Relaxed point defects in SiAs4Te7 (P-3m1)

Each is one defect in a periodic cell, named by the atoms that it adds and removes. Nearby atoms may have rearranged, and its site needn't be the most stable one. Unless it was free, the lattice is the bulk crystal's, which may come from another functional.

One Si vacancy (As28Si6Te49, charge -2), relaxed in r2SCAN+rVV10:
83
Lattice="8.1087 7.0223 0 10.1359 -3.5112 0 -4.0543 0 -23.082" pbc="T T T"
Si 8.104 0 -23.07
Te -2.035 1.164 -21.461
Te 2.011 1.163 -21.466
Te 6.087 1.157 -21.466
Te 10.144 1.17 -21.467
Te 8.093 4.678 -21.456
Te 4.045 -2.331 -21.45
Te 4.047 4.679 -21.441
As 2.178 -1.244 -19.654
As -0.129 2.237 -19.652
As 4.016 2.516 -19.704
As 6.043 -1.129 -19.562
As 8.109 2.35 -19.614
As 6.137 5.851 -19.551
As 12.192 2.306 -19.522
Te 4.054 -0.07 -18.012
Te -0.036 -0.025 -17.999
Te 8.084 -0.031 -18.025
Te 2.036 3.482 -18.022
Te 6.071 3.469 -18.031
Te 10.117 3.46 -18.015
Te 14.181 3.495 -18.009
Te 8.101 -2.323 -14.964
Te 2.039 1.195 -14.973
Te 6.087 1.191 -14.971
Te 10.153 1.189 -14.966
Te 4.068 4.714 -14.957
Te 8.113 4.706 -14.964
Te 12.171 4.686 -14.954
As 2.017 -1.179 -13.381
As 6.078 -1.18 -13.38
As 10.119 -1.177 -13.383
As 4.043 2.34 -13.374
As 8.106 2.337 -13.396
As 6.041 5.836 -13.366
As 12.153 2.344 -13.346
Te 0.006 0.001 -11.535
Te 4.057 0.002 -11.539
Te 8.111 0 -11.545
Te 2.028 3.511 -11.542
Te 6.08 3.51 -11.539
Te 10.134 3.508 -11.543
Te 14.185 3.51 -11.548
As 8.15 -2.324 -9.716
As 2.04 1.168 -9.74
As 6.085 1.174 -9.687
As 10.148 1.172 -9.709
As 4.073 4.688 -9.702
As 8.114 4.692 -9.704
As 12.174 4.69 -9.702
Te 2.019 -1.175 -8.131
Te 6.078 -1.195 -8.119
Te 10.126 -1.205 -8.128
Te 4.038 2.322 -8.117
Te 8.104 2.318 -8.113
Te 12.152 2.315 -8.111
Te 6.09 5.832 -8.121
Te 0.009 0.02 -5.076
Te 8.119 0.04 -5.063
Te 12.152 0.028 -5.063
Te 4.072 0.054 -5.07
Te 6.107 3.538 -5.064
Te 14.224 3.536 -5.089
Te 10.134 3.582 -5.077
As 1.995 1.207 -3.551
As 8.057 -2.335 -3.544
As 6.081 1.166 -3.477
As 8.147 4.639 -3.522
As 10.173 0.995 -3.375
As 14.313 1.277 -3.433
As 12.008 4.759 -3.434
Te 6.097 -1.17 -1.628
Te 10.141 -1.174 -1.647
Te 4.042 2.336 -1.621
Te 12.178 2.349 -1.62
Te 16.227 2.349 -1.621
Te 8.101 2.353 -1.616
Te 10.143 5.839 -1.637
Si 4.025 0.034 -0.009
Si 8.068 -0.017 0.002
Si 6.085 3.517 -0.018
Si 10.168 3.527 0.002
Si 14.225 3.477 0.002

One As vacancy (As27Si7Te49, charge -3), loosely relaxed in r2SCAN+rVV10:
83
Lattice="8.1087 7.0223 0 10.1359 -3.5112 0 -4.0543 0 -23.082" pbc="T T T"
Si 4.087 0.018 -23.067
Si 8.118 -0.002 -23.074
Si -0.143 -0.001 -23.023
Si 6.121 3.401 -23.01
Si 10.205 3.622 -22.998
Te 4.068 -2.325 -21.466
Te 6.107 1.139 -21.482
Te -2.049 1.16 -21.466
Te 2.057 1.159 -21.468
Te 10.136 1.18 -21.477
Te 4.061 4.686 -21.476
Te 8.096 4.684 -21.519
As -0.086 2.416 -19.574
As 2.058 -1.096 -19.509
As 3.988 2.227 -19.548
As 12.284 2.344 -19.483
As 6.018 5.84 -19.466
As 8.175 2.3 -19.419
Te 4.037 -0.045 -18.077
Te 8.082 -0.022 -18.097
Te 2.043 3.447 -18.058
Te -0.059 0.006 -18.01
Te 6.099 3.447 -17.977
Te 10.188 3.531 -17.963
Te 14.202 3.466 -17.998
Te 4.077 -2.305 -14.954
Te 8.109 -2.307 -14.953
Te 6.092 1.189 -14.962
Te 10.166 1.202 -14.962
Te 2.019 1.203 -14.948
Te 4.06 4.673 -14.948
Te 8.122 4.712 -14.95
As 10.151 -1.192 -13.365
As 8.095 2.335 -13.365
As 12.124 2.331 -13.378
As 4.043 2.354 -13.364
As 6.054 5.85 -13.369
As 2.002 -1.185 -13.348
As 6.071 -1.181 -13.348
Te -0.003 0.004 -11.555
Te 6.085 3.503 -11.552
Te 10.134 3.515 -11.564
Te 4.055 -0.004 -11.53
Te 8.106 0.011 -11.533
Te 2.029 3.511 -11.541
Te 14.197 3.519 -11.545
As 8.09 -2.337 -9.718
As 2.041 1.184 -9.712
As 6.107 1.168 -9.74
As 10.141 1.164 -9.689
As 4.055 4.676 -9.702
As 8.12 4.69 -9.702
As 12.172 4.706 -9.719
Te 6.065 -1.197 -8.126
Te 10.12 -1.182 -8.123
Te 4.04 2.326 -8.131
Te 8.094 2.319 -8.128
Te 12.158 2.321 -8.129
Te 6.08 5.831 -8.126
Te 10.125 5.824 -8.115
Te 4.067 0.041 -5.106
Te 8.114 0.04 -5.116
Te 0.033 0.054 -5.116
Te 12.185 0.056 -5.111
Te 10.147 3.519 -5.101
Te 14.201 3.543 -5.089
Te 6.1 3.576 -5.131
As 8.033 -2.311 -3.48
As 1.987 1.095 -3.481
As 6.084 1.132 -3.497
As 14.146 1.127 -3.492
As 10.166 1.185 -3.507
As 8.041 4.672 -3.532
As 12.142 4.662 -3.486
Te 6.091 -1.161 -1.696
Te 10.141 -1.17 -1.654
Te 8.109 2.35 -1.676
Te 12.16 2.33 -1.686
Te 4.079 2.357 -1.662
Te 16.233 2.352 -1.664
Te 10.138 5.872 -1.674
Si 6.071 3.52 -0.024
Si 18.211 3.492 -0.005

One Te vacancy (As28Si7Te48, charge +2), relaxed in r2SCAN+rVV10:
83
Lattice="8.1087 7.0223 0 10.1359 -3.5112 0 -4.0543 0 -23.082" pbc="T T T"
Si 8.217 0.028 -23.056
Si -3.915 0.088 -23.055
Si 4.177 0.063 -23.057
Si 6.209 3.589 -23.057
Si 10.252 3.606 -23.052
Si 0.113 0.056 -23.039
Si 2.15 3.562 -23.048
Te 3.988 -2.332 -21.419
Te -2.078 1.171 -21.424
Te 1.972 1.165 -21.413
Te 6.029 1.165 -21.416
Te 10.085 1.163 -21.409
Te 4.016 4.678 -21.412
Te 8.057 4.684 -21.408
As 6.219 -1.105 -19.557
As 0.15 2.427 -19.567
As 4.195 2.4 -19.568
As 2.175 -1.137 -19.486
As 8.263 2.378 -19.534
As 12.324 2.377 -19.545
As 6.229 5.879 -19.451
Te 8.054 -0.024 -17.959
Te 1.987 3.492 -17.968
Te -0.032 -0.041 -17.877
Te 4.035 -0.033 -17.945
Te 6.028 3.488 -17.949
Te 10.105 3.471 -17.938
Te 14.131 3.485 -17.932
Te 8.023 4.689 -15.182
Te 8.032 -2.331 -15.076
Te 10.034 1.1 -15.057
Te 5.973 1.145 -15.024
Te 2.012 1.182 -14.991
Te 3.941 4.644 -15.016
Te 12.118 4.667 -15.005
As 6.031 5.865 -13.686
As 8.016 2.201 -13.629
As 2.085 -1.146 -13.522
As 6.097 -1.252 -13.404
As 10.105 -1.091 -13.384
As 12.252 2.301 -13.353
As 3.972 2.233 -13.314
Te 3.935 -0.058 -11.617
Te 12.056 -0.056 -11.586
Te 8.059 -0.012 -11.638
Te 14.092 3.419 -11.624
Te -0.149 -0.057 -11.465
Te 6.044 3.452 -11.453
Te 10.106 3.521 -11.388
As 8.292 -2.421 -9.752
As 6.113 1.327 -9.817
As 11.972 4.434 -9.757
As 2.085 1.099 -9.731
As 10.083 1.1 -9.668
As 4.088 4.65 -9.692
As 8.104 4.683 -9.616
Te 4.016 2.278 -8.156
Te 10.065 -1.27 -8.114
Te 12.028 2.23 -8.112
Te 8.013 2.255 -8.112
Te 5.982 5.823 -8.101
Te 10.076 5.79 -8.102
Te -0.05 0.033 -5.101
Te 4.043 0.045 -5.094
Te 8.04 0.024 -5.12
Te 12.147 0.053 -5.095
Te 6.063 3.556 -5.069
Te 10.106 3.556 -5.084
Te 14.158 3.583 -5.09
As 8.223 -2.258 -3.565
As 2.17 1.271 -3.556
As 6.248 1.248 -3.523
As 10.313 1.269 -3.51
As 14.378 1.259 -3.465
As 8.255 4.76 -3.496
As 12.311 4.78 -3.513
Te 6.029 -1.151 -1.6
Te 10.086 -1.15 -1.612
Te 12.111 2.342 -1.606
Te 16.17 2.346 -1.596
Te 3.995 2.365 -1.622
Te 8.064 2.361 -1.612
Te 10.087 5.865 -1.595

One Te vacancy (As28Si7Te48, charge -2), relaxed in r2SCAN+rVV10:
83
Lattice="8.1087 7.0223 0 10.1359 -3.5112 0 -4.0543 0 -23.082" pbc="T T T"
Si -0.022 -0.016 -23.061
Si 6.065 3.509 -23.071
Si 10.114 3.514 -23.065
Te 4.041 -2.349 -21.46
Te -2.029 1.173 -21.456
Te 4.063 4.659 -21.462
Te 8.099 4.67 -21.467
Te 2.024 1.16 -21.448
Te 6.083 1.153 -21.444
Te 10.14 1.156 -21.438
As 2.058 -1.152 -19.557
As 6.107 -1.156 -19.555
As 0.016 2.359 -19.569
As 8.118 2.356 -19.555
As 4.069 2.35 -19.548
As 12.149 2.364 -19.522
As 6.081 5.869 -19.5
Te 0.006 -0.06 -17.957
Te 4.035 -0.041 -17.966
Te 8.092 -0.021 -17.984
Te 2.003 3.47 -17.967
Te 6.076 3.476 -17.954
Te 10.155 3.487 -17.968
Te 14.212 3.469 -17.943
Te 8.152 -2.298 -15.002
Te 6.044 1.143 -15
Te 1.963 1.158 -14.965
Te 10.158 1.199 -14.994
Te 4.072 4.647 -14.977
Te 12.267 4.664 -14.997
Te 8.147 4.627 -14.945
As 10.079 -1.152 -13.452
As 12.304 2.459 -13.458
As 6.057 -1.115 -13.403
As 4.131 2.186 -13.368
As 1.803 -1.044 -13.31
As 8.399 2.407 -13.287
As 5.943 5.898 -13.345
Te 4.063 -0.064 -11.626
Te -0.064 0.042 -11.557
Te 8.104 -0.029 -11.55
Te 6.075 3.487 -11.556
Te 14.196 3.519 -11.65
Te 2.055 3.494 -11.486
Te 10.221 3.519 -11.527
As 6.101 1.263 -9.859
As 10.143 1.192 -9.823
As 2.105 1.269 -9.846
As 4.079 4.724 -9.786
As 8.124 4.703 -9.676
As 8.117 -2.203 -9.409
As 12.259 4.736 -9.174
Te 4.08 2.324 -8.215
Te 8.069 2.295 -8.208
Te 10.177 -1.221 -8.149
Te 12.135 2.328 -8.114
Te 10.157 5.782 -8.082
Te 6.128 5.885 -8.14
Te 14.178 3.591 -5.158
Te 0.007 0.002 -5.093
Te 4.077 0.011 -5.12
Te 8.095 0.011 -5.11
Te 12.169 0.006 -5.081
Te 6.064 3.54 -5.1
Te 10.119 3.524 -5.115
As 8.03 -2.333 -3.577
As 12.14 4.667 -3.593
As 1.945 1.142 -3.489
As 14.134 1.116 -3.496
As 6.015 1.151 -3.531
As 10.096 1.153 -3.534
As 8.057 4.661 -3.52
Te 4.06 2.341 -1.654
Te 6.08 -1.176 -1.65
Te 10.139 -1.177 -1.644
Te 8.11 2.331 -1.627
Te 12.154 2.33 -1.642
Te 16.212 2.336 -1.623
Te 10.135 5.847 -1.628
Si 8.073 -0.007 -0.006
Si 12.139 0.007 -0.021
Si 6.091 3.53 -0.014
Si 8.104 7.003 -0.007

One Te vacancy (As28Si7Te48, charge -4), relaxed in r2SCAN+rVV10:
83
Lattice="8.1087 7.0223 0 10.1359 -3.5112 0 -4.0543 0 -23.082" pbc="T T T"
Te -2.02 1.145 -21.487
Te 2.033 1.157 -21.493
Te 4.049 4.669 -21.463
Te 4.056 -2.356 -21.442
Te 6.066 1.159 -21.428
Te 10.131 1.151 -21.442
Te 8.123 4.682 -21.431
As 8.017 2.339 -19.729
As -0.007 2.431 -19.663
As 6.091 5.873 -19.666
As 1.949 -1.228 -19.565
As 6.046 -1.158 -19.625
As 4.059 2.317 -19.644
As 12.173 2.376 -19.623
Te -0.026 -0.058 -18.011
Te 8.111 -0.055 -18.035
Te 4.08 -0.029 -18.001
Te 2.009 3.449 -17.991
Te 14.179 3.44 -18.004
Te 6.06 3.478 -18.05
Te 10.14 3.483 -18.029
Te 4.115 -2.267 -14.976
Te 8.163 -2.276 -14.971
Te 2.093 1.227 -14.979
Te 10.187 1.248 -14.979
Te 6.146 1.251 -14.97
Te 4.104 4.759 -14.985
Te 8.162 4.752 -14.974
As 2.05 -1.115 -13.401
As 6.087 -1.114 -13.367
As 10.157 -1.113 -13.397
As 4.097 2.397 -13.376
As 8.121 2.378 -13.363
As 12.192 2.392 -13.393
As 6.114 5.913 -13.388
Te 8.157 0.058 -11.554
Te 0.043 0.048 -11.54
Te 4.096 0.048 -11.546
Te 12.212 0.046 -11.533
Te 6.123 3.556 -11.546
Te 10.185 3.561 -11.517
Te 14.231 3.573 -11.541
As 8.149 -2.292 -9.695
As 6.133 1.245 -9.726
As 10.176 1.238 -9.719
As 2.056 1.251 -9.711
As 4.109 4.748 -9.705
As 8.186 4.765 -9.702
As 12.197 4.76 -9.698
Te 2.042 -1.144 -8.092
Te 6.108 -1.131 -8.112
Te 10.174 -1.145 -8.114
Te 4.095 2.362 -8.118
Te 8.138 2.358 -8.108
Te 12.202 2.363 -8.123
Te 6.114 5.913 -8.121
Te 6.063 3.592 -5.153
Te 12.191 0.024 -5.126
Te 10.128 3.515 -5.123
Te 14.184 3.634 -5.088
Te -0.101 0.121 -5.037
Te 4.064 0.062 -5.008
Te 8.042 0.079 -4.974
As 14.198 1.216 -3.685
As 7.92 4.76 -3.662
As 1.958 1.083 -3.591
As 10.051 1.121 -3.584
As 12.052 4.799 -3.649
As 7.855 -2.109 -3.34
Te 8.07 2.324 -1.66
Te 4.089 2.353 -1.662
Te 10.131 5.857 -1.661
Te 10.101 -1.153 -1.628
Te 12.182 2.353 -1.614
Te 16.192 2.352 -1.641
As 6.059 -1.198 -1.542
Si 7.85 -0.095 -0.22
Si 4.079 -0.012 -0.186
Si 14.126 3.734 -0.199
Si 12.264 0.002 -0.098
Si 10.011 3.381 -0.096
Si 6.022 3.487 -0.03
Si 18.208 3.519 -0.005

One interstitial Si atom (As28Si8Te49, charge +2), relaxed in r2SCAN+rVV10:
85
Lattice="8.1087 7.0223 0 10.1359 -3.5112 0 -4.0543 0 -23.082" pbc="T T T"
Te 4.055 -2.343 -21.468
Te -2.044 1.153 -21.545
Te 2.023 1.174 -21.536
Te 6.074 1.156 -21.476
Te 10.118 1.175 -21.532
Te 4.045 4.685 -21.5
Te 8.109 4.684 -21.511
As 0.049 2.39 -19.842
As 6.139 -1.181 -19.65
As 8.18 2.433 -19.678
As 12.17 2.426 -19.673
As 2.14 -1.176 -19.603
As 4.186 2.255 -19.648
As 5.981 5.83 -19.641
Te -0.028 -0.004 -18.065
Te 8.139 -0.033 -18.076
Te 1.943 3.445 -18.105
Te 6.079 3.481 -18.084
Te 10.145 3.525 -18.062
Te 14.161 3.46 -18.058
Te 4.093 -0.058 -18.038
Si 0.035 2.23 -16.477
Te 6.057 1.212 -14.886
Te 10.147 1.16 -14.871
Te 4.063 4.717 -14.88
Te 8.1 4.659 -14.869
Te 12.148 4.703 -14.857
Te 8.165 -2.289 -14.82
Te 1.971 1.179 -14.845
As 5.952 -1.092 -13.278
As 8.048 2.332 -13.314
As 12.196 2.331 -13.296
As 4.065 2.415 -13.286
As 6.099 5.773 -13.264
As 1.978 -1.282 -13.246
As 10.078 -1.206 -13.065
Te 4.048 0.01 -11.49
Te 6.061 3.501 -11.531
Te 10.116 3.505 -11.466
Te 14.184 3.5 -11.45
Te -0.01 -0.023 -11.424
Te 8.092 0.007 -11.434
Te 12.167 0.012 -11.424
As 12.163 4.677 -9.702
As 8.113 -2.343 -9.649
As 10.11 1.147 -9.65
As 2.018 1.206 -9.611
As 4.033 4.734 -9.625
As 8.145 4.682 -9.569
As 6.04 1.133 -9.521
Te 10.12 -1.199 -8.06
Te 12.153 2.331 -8.075
Te 10.116 5.826 -8.05
Te 6.039 -1.198 -8.037
Te 4.027 2.331 -7.997
Te 8.09 2.278 -7.986
Te 6.089 5.857 -8.033
Te 4.051 0.021 -5.173
Te 8.116 0.02 -5.155
Te 6.079 3.543 -5.162
Te -0.007 0.031 -5.13
Te 12.169 0.045 -5.139
Te 10.139 3.535 -5.134
Te 14.203 3.547 -5.137
As 6.116 1.181 -3.65
As 10.115 1.141 -3.555
As 2.015 1.174 -3.616
As 8.117 4.691 -3.572
As 12.195 4.658 -3.621
As 8.106 -2.377 -3.504
As 14.194 1.16 -3.529
Te 6.089 -1.163 -1.673
Te 10.13 -1.174 -1.692
Te 8.107 2.341 -1.68
Te 12.159 2.339 -1.68
Te 16.21 2.345 -1.679
Te 4.053 2.364 -1.677
Te 10.129 5.847 -1.655
Si 8.141 0.026 -0.109
Si 12.205 -0.018 -0.1
Si 6.073 3.469 -0.071
Si 14.165 3.555 -0.093
Si 8.159 6.977 -0.071
Si 4.083 0.012 -0.044
Si 10.157 3.54 -0.045

One interstitial Si atom (As28Si8Te49, charge +4), relaxed in r2SCAN+rVV10:
85
Lattice="8.1087 7.0223 0 10.1359 -3.5112 0 -4.0543 0 -23.082" pbc="T T T"
Te 4.04 -2.407 -21.514
Te -2.093 1.104 -21.503
Te 1.969 1.149 -21.526
Te 6.012 1.112 -21.47
Te 10.065 1.146 -21.466
Te 3.964 4.62 -21.511
Te 8.039 4.729 -21.492
As 12.086 2.227 -19.88
As 6.193 -1.138 -19.782
As 8.197 2.593 -19.766
As 2.326 -1.221 -19.731
As 0.166 2.392 -19.747
As 6.056 5.76 -19.584
As 4.096 2.295 -19.48
Te 1.934 3.446 -18.069
Te 10.072 3.496 -18.121
Te -0.131 -0.188 -17.956
Te 4.016 -0.093 -18.034
Te 8.018 -0.053 -18.02
Te 6.012 3.441 -18.017
Te 14.071 3.406 -17.965
Si 8.013 -2.404 -17.085
Te 1.987 1.203 -14.949
Te 6.008 1.183 -14.875
Te 10.138 1.215 -14.903
Te 8.036 4.609 -14.878
Te 4.009 4.679 -14.879
Te 12.077 4.73 -14.895
Te 8.042 -2.292 -14.633
As 2.03 -1.097 -13.391
As 10.387 -1.016 -13.308
As 8.123 2.336 -13.297
As 12.212 2.321 -13.274
As 4.104 2.415 -13.311
As 5.803 -1.009 -13.202
As 6.142 5.652 -13.185
Te 3.925 0.015 -11.505
Te 12.128 0.019 -11.51
Te 6.01 3.464 -11.513
Te 10.067 3.508 -11.46
Te -0.059 -0.019 -11.428
Te 8.013 -0.029 -11.408
Te 14.124 3.479 -11.412
As 8.169 -2.365 -9.662
As 10.109 1.28 -9.729
As 12.244 4.683 -9.696
As 8.167 4.777 -9.709
As 6.197 1.058 -9.561
As 4.077 4.754 -9.551
As 1.978 1.194 -9.352
Te 8.074 2.286 -8.063
Te 12.091 2.351 -8.082
Te 6.034 -1.239 -8.044
Te 10.047 -1.203 -8.005
Te 6.015 5.795 -8.023
Te 10.037 5.797 -8.026
Te 3.958 2.313 -7.92
Te -0.029 0.015 -5.184
Te 4.038 -0.004 -5.163
Te 8.09 0.051 -5.165
Te 14.192 3.539 -5.181
Te 12.176 0.048 -5.12
Te 6.113 3.53 -5.142
Te 10.155 3.529 -5.126
As 8.18 -2.309 -3.717
As 10.278 1.193 -3.572
As 14.386 1.2 -3.577
As 2.189 1.263 -3.618
As 6.24 1.258 -3.606
As 12.295 4.745 -3.636
As 8.287 4.774 -3.611
Te 6.031 -1.177 -1.651
Te 10.117 -1.191 -1.671
Te 8.041 2.33 -1.662
Te 16.188 2.345 -1.658
Te 3.985 2.353 -1.689
Te 12.123 2.294 -1.634
Te 10.126 5.797 -1.643
Si 12.119 -0.061 -0.098
Si 4.175 0.078 -0.102
Si 8.22 0.06 -0.105
Si 6.166 3.546 -0.093
Si 10.278 3.536 -0.094
Si 14.274 3.555 -0.141
Si 0.15 -0.053 -0.039

One interstitial Si atom (As28Si8Te49, charge -2), relaxed in r2SCAN+rVV10:
85
Lattice="8.1087 7.0223 0 10.1359 -3.5112 0 -4.0543 0 -23.082" pbc="T T T"
Si -0.066 0.052 -22.98
Si 7.926 0.054 -22.952
Si 14.029 3.545 -22.96
Si 1.976 3.57 -23.016
Si 3.939 0.019 -22.947
Si 5.937 3.493 -22.95
Si 10 3.516 -22.945
Te 4.054 4.745 -21.351
Te 8.125 4.742 -21.371
Te 4.061 -2.278 -21.335
Te -2.034 1.219 -21.32
Te 2.019 1.212 -21.313
Te 6.089 1.23 -21.332
Te 10.171 1.229 -21.338
As 1.864 -1.153 -19.515
As 5.918 -1.218 -19.461
As -0.183 2.312 -19.496
As 11.991 2.281 -19.456
As 5.954 5.869 -19.471
As 3.889 2.317 -19.447
As 8 2.345 -19.443
Te -0.023 0.002 -17.876
Te 3.994 -0.01 -17.901
Te 8.102 0.043 -17.896
Te 2.027 3.527 -17.877
Te 6.103 3.511 -17.884
Te 14.219 3.528 -17.86
Te 10.149 3.551 -17.875
Te 4.184 -2.359 -15.2
Te 8.239 -2.334 -15.196
Te 2.12 1.137 -15.162
Te 10.242 1.165 -15.179
Te 8.189 4.644 -15.155
Te 4.19 4.671 -15.166
Te 6.1 1.133 -15.148
As 12.18 2.325 -13.714
As 10.211 -1.363 -13.629
As 6.124 -1.246 -13.636
As 1.923 -1.322 -13.482
As 4.125 2.229 -13.55
As 8.186 2.312 -13.484
As 6.085 5.7 -13.442
Te 10.146 3.398 -11.851
Te 0.153 -0.08 -11.81
Te 4.133 -0.053 -11.782
Te 14.305 3.436 -11.757
Te 6.195 3.5 -11.773
Te 8.254 -0.043 -11.705
Te 2.142 3.471 -11.603
As 6.114 0.836 -10.12
As 8.09 -2.527 -9.919
As 2.076 1.206 -9.892
As 4.039 4.512 -9.852
As 10.105 1.048 -9.774
As 12.23 4.535 -9.82
As 8.236 4.573 -9.703
Si 6.136 -1.38 -9.086
Te 10.187 -1.223 -8.268
Te 4.138 2.218 -8.333
Te 2.238 -1.264 -8.239
Te 8.148 2.239 -8.242
Te 12.33 2.309 -8.244
Te 6.231 5.813 -8.212
Te 6.013 -0.735 -6.768
Te 14.252 3.623 -5.054
Te 0.073 0.071 -4.959
Te 8.347 0.138 -4.994
Te 12.231 0.195 -4.987
Te 6.101 3.632 -5.026
Te 10.183 3.579 -4.966
Te 3.794 0.247 -4.805
As 8.061 -2.226 -3.523
As 14.18 1.281 -3.535
As 10.192 1.225 -3.395
As 7.967 4.68 -3.389
As 11.971 4.736 -3.336
As 1.816 1.169 -3.233
As 5.791 1.209 -3.234
Te 6.103 -1.079 -1.539
Te 4.057 2.433 -1.476
Te 8.135 2.399 -1.511
Te 12.243 2.42 -1.479
Te 16.255 2.407 -1.494
Te 10.136 5.928 -1.505
Te 10.079 -1.027 -1.419

One interstitial Si atom (As28Si8Te49, charge -4), loosely relaxed in r2SCAN+rVV10:
85
Lattice="8.1087 7.0223 0 10.1359 -3.5112 0 -4.0543 0 -23.082" pbc="T T T"
Te -1.939 1.119 -21.805
Te 4.252 -2.454 -21.684
Te 6.118 1.223 -21.69
Te 8.187 4.791 -21.713
Te 2.135 1.11 -21.595
Te 10.104 1.103 -21.608
Te 4.128 4.699 -21.639
As 4.202 2.418 -19.987
As 2.362 -1.108 -19.868
As 8.114 2.593 -19.949
As 6.464 -0.885 -19.395
As 11.872 2.016 -19.308
As -0.043 1.831 -19.13
As 5.572 6.385 -18.726
Te 4.219 -0.142 -18.216
Te 6.146 3.701 -18.193
Te 9.999 3.416 -18.109
Te 0.662 -0.391 -17.921
Te 1.808 3.236 -17.925
Si 8.078 -1.92 -17.754
Te 7.711 0.804 -17.829
Te 13.483 3.088 -17.438
Te 8.177 -2.336 -15.13
Te 10.135 1.209 -14.864
Te 2.06 1.204 -14.788
Te 5.966 1.178 -14.772
Te 4.08 4.582 -14.791
Te 8.06 4.662 -14.802
Te 12.051 4.752 -14.796
As 10.106 -1.134 -13.325
As 1.926 -1.195 -13.185
As 5.9 -1.11 -13.221
As 8.06 2.315 -13.21
As 12.096 2.321 -13.22
As 3.992 2.353 -13.172
As 6.041 5.81 -13.247
Te 10.098 3.479 -11.456
Te 4.039 -0.071 -11.409
Te -0.051 0.002 -11.419
Te 8.078 -0.038 -11.45
Te 12.082 -0.007 -11.427
Te 6.089 3.514 -11.404
Te 14.18 3.472 -11.421
As 6.096 1.25 -9.68
As 8.037 -2.347 -9.587
As 1.989 1.179 -9.567
As 3.976 4.694 -9.635
As 8.064 4.747 -9.602
As 12.172 4.701 -9.585
As 10.062 1.153 -9.537
Te 6.046 -1.239 -7.992
Te 10.091 -1.231 -7.981
Te 4.04 2.295 -8.031
Te 8.053 2.291 -7.968
Te 12.121 2.271 -8.01
Te 6.064 5.803 -8.013
Te 10.115 5.814 -7.997
Te 0.051 -0.006 -5.269
Te 4.123 0.039 -5.289
Te 8.188 -0.005 -5.282
Te 10.184 3.548 -5.267
Te 12.234 -0.034 -5.241
Te 6.132 3.512 -5.247
Te 14.203 3.498 -5.237
As 8.131 -2.332 -3.693
As 6.084 1.099 -3.691
As 2.061 1.19 -3.691
As 10.208 1.209 -3.639
As 14.192 1.181 -3.563
As 8.053 4.613 -3.617
As 12.154 4.611 -3.607
Te 10.194 -1.181 -1.866
Te 6.168 -1.196 -1.83
Te 4.12 2.332 -1.846
Te 8.165 2.325 -1.795
Te 12.178 2.344 -1.839
Te 16.261 2.283 -1.793
Te 10.193 5.814 -1.847
Si 4.011 -0.011 -0.307
Si 12.304 -0.116 -0.169
Si 0.135 0.129 -0.229
Si 10.139 3.532 -0.175
Si 8.105 -0.057 -0.107
Si 6.239 3.655 -0.104
Si 14.275 3.546 -0.023

One interstitial As atom (As29Si7Te49, charge +1), relaxed in r2SCAN+rVV10:
85
Lattice="8.1087 7.0223 0 10.1359 -3.5112 0 -4.0543 0 -23.082" pbc="T T T"
Te 4.117 -2.298 -21.527
Te -1.999 1.175 -21.531
Te 2.092 1.188 -21.531
Te 6.157 1.183 -21.511
Te 10.191 1.188 -21.519
Te 4.083 4.676 -21.529
Te 8.161 4.698 -21.523
As -0.1 2.353 -19.819
As 5.989 -1.209 -19.652
As 4.004 2.274 -19.692
As 12.047 2.387 -19.655
As 5.867 5.757 -19.655
As 2.029 -1.2 -19.608
As 8.024 2.319 -19.637
Te 0.034 -0.034 -18.07
Te 4.1 -0.016 -18.05
Te 8.168 -0.018 -18.1
Te 2.1 3.521 -18.119
Te 6.105 3.477 -18.062
Te 14.207 3.494 -18.064
Te 10.192 3.521 -18.044
As 0.268 2.157 -16.397
Te 4.085 -2.318 -14.859
Te 6.121 1.214 -14.879
Te 10.192 1.23 -14.889
Te 4.122 4.73 -14.86
Te 8.123 4.699 -14.872
Te 8.14 -2.293 -14.826
Te 2.147 1.132 -14.833
As 5.999 -1.146 -13.301
As 8.083 2.312 -13.328
As 12.16 2.355 -13.277
As 6.045 5.834 -13.264
As 1.923 -1.309 -13.242
As 4.131 2.476 -13.199
As 10.041 -1.231 -13.041
Te 8.14 0.005 -11.463
Te 6.112 3.503 -11.487
Te 10.158 3.512 -11.471
Te 0.02 -0.007 -11.431
Te 4.048 0.025 -11.4
Te 2.075 3.535 -11.448
Te 14.223 3.524 -11.449
As 2.049 1.154 -9.677
As 5.978 1.151 -9.656
As 12.157 4.702 -9.697
As 8.1 -2.337 -9.596
As 4.017 4.693 -9.63
As 10.096 1.126 -9.538
As 8.143 4.659 -9.501
Te 2.078 -1.164 -8.05
Te 6.057 -1.195 -8.057
Te 4.072 2.303 -8.053
Te 10.116 -1.162 -7.998
Te 8.131 2.318 -7.984
Te 12.182 2.303 -8.036
Te 6.119 5.858 -8.013
Te 0.037 0.048 -5.188
Te 12.241 0.028 -5.16
Te 8.13 0.063 -5.161
Te 6.127 3.573 -5.156
Te 10.189 3.58 -5.167
Te 14.222 3.554 -5.168
Te 4.103 0.027 -5.126
As 8.015 -2.383 -3.623
As 1.936 1.165 -3.624
As 5.982 1.155 -3.55
As 9.992 1.173 -3.581
As 8.005 4.649 -3.576
As 12.065 4.634 -3.575
As 14.091 1.114 -3.541
Te 6.142 -1.14 -1.685
Te 10.181 -1.143 -1.7
Te 4.099 2.366 -1.697
Te 8.174 2.374 -1.7
Te 12.212 2.358 -1.679
Te 16.264 2.362 -1.687
Te 10.19 5.879 -1.654
Si 8.046 -0.045 -0.096
Si 12.068 -0.034 -0.073
Si 5.99 3.461 -0.08
Si 10.098 3.506 -0.058
Si 14.068 3.53 -0.095
Si 18.164 3.499 -0.127
Si 3.973 -0.062 -0.049
